Relaxed structures: R-3m Sb2Te3(0001) on P-3m1 HfS2(0001)

7 cells of Sb2Te3(0001) on 9 of HfS2(0001), with [1-540] along [11-20]; the film is strained by −3.9% and −3.9% in the plane and +4.1% along its normal. The learned potential PET-MAD placed the film on the substrate, for up to three pairs of terminations. DFT then relaxed up to 6 Å on each side of the interface, with the rest of the substrate held and the rest of the film rigid, and the same atoms of each slab alone.

The interface (36 Hf, 72 S, 42 Sb and 63 Te atoms), relaxed in r2SCAN+rVV10:
213
Lattice="10.8895 0 0 -5.4447 9.4306 0 0 0 67.2" pbc="T T F"
S 1.813 1.04 7.048
S 5.443 1.04 7.048
S 9.073 1.04 7.048
S -0.002 4.183 7.048
S 3.628 4.183 7.048
S 7.258 4.183 7.048
S -1.817 7.327 7.048
S 1.813 7.327 7.048
S 5.443 7.327 7.048
Hf 1.81 3.13 8.484
Hf 5.439 3.13 8.484
Hf 9.069 3.13 8.484
Hf -0.005 6.273 8.484
Hf 3.624 6.273 8.484
Hf 7.254 6.273 8.484
Hf -1.82 9.417 8.484
Hf 1.81 9.417 8.484
Hf 5.439 9.417 8.484
S -0.003 2.088 9.918
S 3.626 2.088 9.918
S 7.256 2.088 9.918
S -1.818 5.232 9.918
S 1.811 5.232 9.918
S 5.441 5.232 9.918
S -3.633 8.375 9.918
S -0.003 8.375 9.918
S 3.626 8.375 9.918
S 1.815 1.048 12.929
S 5.445 1.048 12.929
S 9.075 1.048 12.929
S 0 4.191 12.929
S 3.63 4.191 12.929
S 7.26 4.191 12.929
S -1.815 7.335 12.929
S 1.815 7.335 12.929
S 5.445 7.335 12.929
Hf 0 0 14.365
Hf 3.63 0 14.365
Hf 7.26 0 14.365
Hf -1.815 3.144 14.365
Hf 1.815 3.144 14.365
Hf 5.445 3.144 14.365
Hf -3.63 6.287 14.365
Hf 0 6.287 14.365
Hf 3.63 6.287 14.365
S 0 2.096 15.801
S 3.63 2.096 15.801
S 7.26 2.096 15.801
S -1.815 5.239 15.801
S 1.815 5.239 15.801
S 5.445 5.239 15.801
S -3.63 8.383 15.801
S 0 8.383 15.801
S 3.63 8.383 15.801
S 1.815 1.048 18.814
S 5.445 1.048 18.814
S 9.075 1.048 18.814
S 0 4.191 18.814
S 3.63 4.191 18.814
S 7.26 4.191 18.814
S -1.815 7.335 18.814
S 1.815 7.335 18.814
S 5.445 7.335 18.814
Hf 0 0 20.25
Hf 3.63 0 20.25
Hf 7.26 0 20.25
Hf -1.815 3.144 20.25
Hf 1.815 3.144 20.25
Hf 5.445 3.144 20.25
Hf -3.63 6.287 20.25
Hf 0 6.287 20.25
Hf 3.63 6.287 20.25
S 0 2.096 21.686
S 3.63 2.096 21.686
S 7.26 2.096 21.686
S -1.815 5.239 21.686
S 1.815 5.239 21.686
S 5.445 5.239 21.686
S -3.63 8.383 21.686
S 0 8.383 21.686
S 3.63 8.383 21.686
S 1.814 1.049 24.681
S 9.065 1.043 24.663
S 5.428 1.056 24.681
S 0.006 4.205 24.665
S 3.621 4.205 24.68
S 7.243 4.209 24.665
S -1.818 7.349 24.684
S 1.812 7.34 24.681
S 5.434 7.337 24.681
Hf 3.62 0.009 26.126
Hf 7.246 0.011 26.107
Hf 10.877 0.003 26.106
Hf 1.806 3.148 26.11
Hf 5.433 3.158 26.11
Hf 9.066 3.152 26.076
Hf -3.635 6.298 26.112
Hf -0.004 6.296 26.112
Hf 3.621 6.295 26.128
S -0.024 2.101 27.531
S 7.254 2.119 27.532
S -1.815 5.237 27.537
S 3.618 2.111 27.569
S 1.805 5.239 27.568
S 5.442 5.254 27.569
S -3.647 8.389 27.569
S -0.006 8.392 27.57
S 3.609 8.399 27.563
Te 3.508 0.024 30.927
Te 4.275 4.064 30.934
Te 1.176 6.761 30.933
Te 5.069 8.1 30.936
Te 7.411 1.35 30.961
Te 0.4 2.74 30.96
Te -2.742 5.405 30.955
Sb 1.171 0.467 32.692
Sb 5.05 1.817 32.69
Sb 8.944 3.167 32.724
Sb 1.946 4.52 32.701
Sb 5.828 5.859 32.699
Sb -1.165 7.212 32.687
Sb 2.726 8.548 32.702
Te 9.728 0.917 34.758
Te 2.727 2.267 34.757
Te 6.611 3.611 34.762
Te -0.388 4.966 34.761
Te 3.503 6.307 34.788
Te -3.496 7.655 34.755
Te 0.391 9.001 34.753
Sb 3.506 0.019 36.801
Sb 7.395 1.367 36.801
Sb 0.395 2.714 36.801
Sb 4.284 4.061 36.801
Sb -2.716 5.408 36.801
Sb 1.173 6.755 36.801
Sb 5.062 8.103 36.801
Te 1.169 0.467 38.57
Te 5.058 1.814 38.57
Te 8.947 3.161 38.57
Te 1.947 4.508 38.57
Te 5.836 5.856 38.57
Te -1.164 7.203 38.57
Te 2.725 8.55 38.57
Te 9.725 0.916 41.723
Te 2.725 2.263 41.723
Te 6.614 3.61 41.723
Te -0.386 4.957 41.723
Te 3.503 6.305 41.723
Te -3.498 7.652 41.723
Te 0.391 8.999 41.723
Sb 3.506 0.02 43.49
Sb 7.395 1.368 43.49
Sb 0.395 2.715 43.49
Sb 4.284 4.062 43.49
Sb -2.717 5.409 43.49
Sb 1.172 6.756 43.49
Sb 5.061 8.104 43.49
Te 1.169 0.465 45.549
Te 5.058 1.812 45.549
Te 8.948 3.16 45.549
Te 1.947 4.507 45.549
Te 5.836 5.854 45.549
Te -1.164 7.201 45.549
Te 2.725 8.549 45.549
Sb 9.729 0.917 47.604
Sb 2.728 2.265 47.604
Sb 6.618 3.612 47.604
Sb -0.383 4.959 47.604
Sb 3.506 6.306 47.604
Sb -3.494 7.654 47.604
Sb 0.395 9.001 47.604
Te 3.502 0.018 49.373
Te 7.391 1.365 49.373
Te 0.391 2.712 49.373
Te 4.28 4.059 49.373
Te -2.72 5.407 49.373
Te 1.169 6.754 49.373
Te 5.058 8.101 49.373
Te 1.169 0.467 52.526
Te 5.058 1.814 52.526
Te 8.947 3.161 52.526
Te 1.947 4.508 52.526
Te 5.836 5.856 52.526
Te -1.164 7.203 52.526
Te 2.725 8.55 52.526
Sb 9.728 0.919 54.293
Sb 2.728 2.266 54.293
Sb 6.617 3.613 54.293
Sb -0.383 4.96 54.293
Sb 3.506 6.308 54.293
Sb -3.495 7.655 54.293
Sb 0.395 9.002 54.293
Te 3.502 0.017 56.343
Te 7.391 1.364 56.343
Te 0.391 2.712 56.343
Te 4.28 4.059 56.343
Te -2.72 5.406 56.343
Te 1.169 6.753 56.343
Te 5.058 8.1 56.343
Sb 1.174 0.47 58.398
Sb 5.063 1.817 58.398
Sb 8.952 3.164 58.398
Sb 1.951 4.512 58.398
Sb 5.84 5.859 58.398
Sb -1.16 7.206 58.398
Sb 2.729 8.553 58.398
Te 9.728 0.915 60.164
Te 2.728 2.262 60.164
Te 6.617 3.61 60.164
Te -0.384 4.957 60.164
Te 3.506 6.304 60.164
Te -3.495 7.651 60.164
Te 0.394 8.998 60.164

The strained slab of R-3m Sb2Te3(0001) alone (42 Sb and 63 Te atoms), relaxed in r2SCAN+rVV10:
105
Lattice="10.8895 0 0 -5.4447 9.4306 0 0 0 43.2" pbc="T T F"
Te 3.5 0.022 6.984
Te 7.391 1.371 6.985
Te 0.39 2.717 6.987
Te 4.282 4.06 6.985
Te -2.722 5.411 6.987
Te 1.169 6.76 6.988
Te 5.057 8.104 6.986
Sb 1.17 0.471 8.75
Sb 8.95 3.166 8.75
Sb 1.95 4.512 8.749
Sb 5.837 5.86 8.75
Sb -1.162 7.208 8.749
Sb 2.727 8.555 8.75
Sb 5.059 1.816 8.75
Te 9.721 0.921 10.802
Te 2.72 2.268 10.803
Te 6.61 3.614 10.802
Te -0.39 4.962 10.803
Te 3.497 6.309 10.803
Te -3.5 7.656 10.803
Te 0.387 9.002 10.803
Sb 3.502 0.022 12.852
Sb 7.392 1.369 12.852
Sb 0.391 2.717 12.852
Sb 4.28 4.064 12.852
Sb -2.72 5.411 12.852
Sb 1.169 6.758 12.852
Sb 5.058 8.105 12.852
Te 1.165 0.47 14.622
Te 5.054 1.817 14.622
Te 8.943 3.164 14.622
Te 1.943 4.511 14.622
Te 5.832 5.859 14.622
Te -1.168 7.206 14.622
Te 2.721 8.553 14.622
Te 9.721 0.919 17.775
Te 2.721 2.266 17.775
Te 6.61 3.613 17.775
Te -0.39 4.96 17.775
Te 3.499 6.308 17.775
Te -3.501 7.655 17.775
Te 0.388 9.002 17.775
Sb 3.502 0.023 19.542
Sb 7.391 1.371 19.542
Sb 0.391 2.718 19.542
Sb 4.28 4.065 19.542
Sb -2.72 5.412 19.542
Sb 1.169 6.759 19.542
Sb 5.058 8.107 19.542
Te 1.166 0.468 21.601
Te 5.055 1.815 21.601
Te 8.944 3.163 21.601
Te 1.943 4.51 21.601
Te 5.833 5.857 21.601
Te -1.168 7.204 21.601
Te 2.721 8.552 21.601
Sb 9.725 0.92 23.655
Sb 2.725 2.268 23.655
Sb 6.614 3.615 23.655
Sb -0.386 4.962 23.655
Sb 3.503 6.309 23.655
Sb -3.498 7.656 23.655
Sb 0.391 9.004 23.655
Te 3.499 0.021 25.425
Te 7.388 1.368 25.425
Te 0.387 2.715 25.425
Te 4.276 4.062 25.425
Te -2.724 5.41 25.425
Te 1.165 6.757 25.425
Te 5.054 8.104 25.425
Te 1.165 0.47 28.578
Te 5.054 1.817 28.578
Te 8.944 3.164 28.578
Te 1.943 4.511 28.578
Te 5.832 5.859 28.578
Te -1.168 7.206 28.578
Te 2.721 8.553 28.578
Sb 9.725 0.921 30.345
Sb 2.724 2.269 30.345
Sb 6.613 3.616 30.345
Sb -0.387 4.963 30.345
Sb 3.502 6.31 30.345
Sb -3.498 7.658 30.345
Sb 0.391 9.005 30.345
Te 3.499 0.02 32.395
Te 7.388 1.367 32.395
Te 0.387 2.714 32.395
Te 4.277 4.062 32.395
Te -2.724 5.409 32.395
Te 1.165 6.756 32.395
Te 5.054 8.103 32.395
Sb 1.17 0.473 34.45
Sb 5.059 1.82 34.45
Sb 8.948 3.167 34.45
Sb 1.948 4.515 34.45
Sb 5.837 5.862 34.45
Sb -1.164 7.209 34.45
Sb 2.725 8.556 34.45
Te 9.724 0.918 36.215
Te 2.724 2.265 36.215
Te 6.613 3.612 36.215
Te -0.387 4.96 36.215
Te 3.502 6.307 36.215
Te -3.499 7.654 36.215
Te 0.39 9.001 36.215
